Relaxed crystal structures

ScPd2Al (Fm-3m), relaxed in PBEsol:
{"group": "Fm-3m", "cell": {"a": 6.304}, "sites": [["Pd", "8c", 0.25, 0.25, 0.25], ["Sc", "4a", 0, 0, 0], ["Al", "4b", 0.5, 0.5, 0.5]]}

Ni2ZrAl (Fm-3m), relaxed in PBEsol:
{"group": "Fm-3m", "cell": {"a": 6.056}, "sites": [["Ni", "8c", 0.25, 0.25, 0.25], ["Zr", "4a", 0, 0, 0], ["Al", "4b", 0.5, 0.5, 0.5]]}
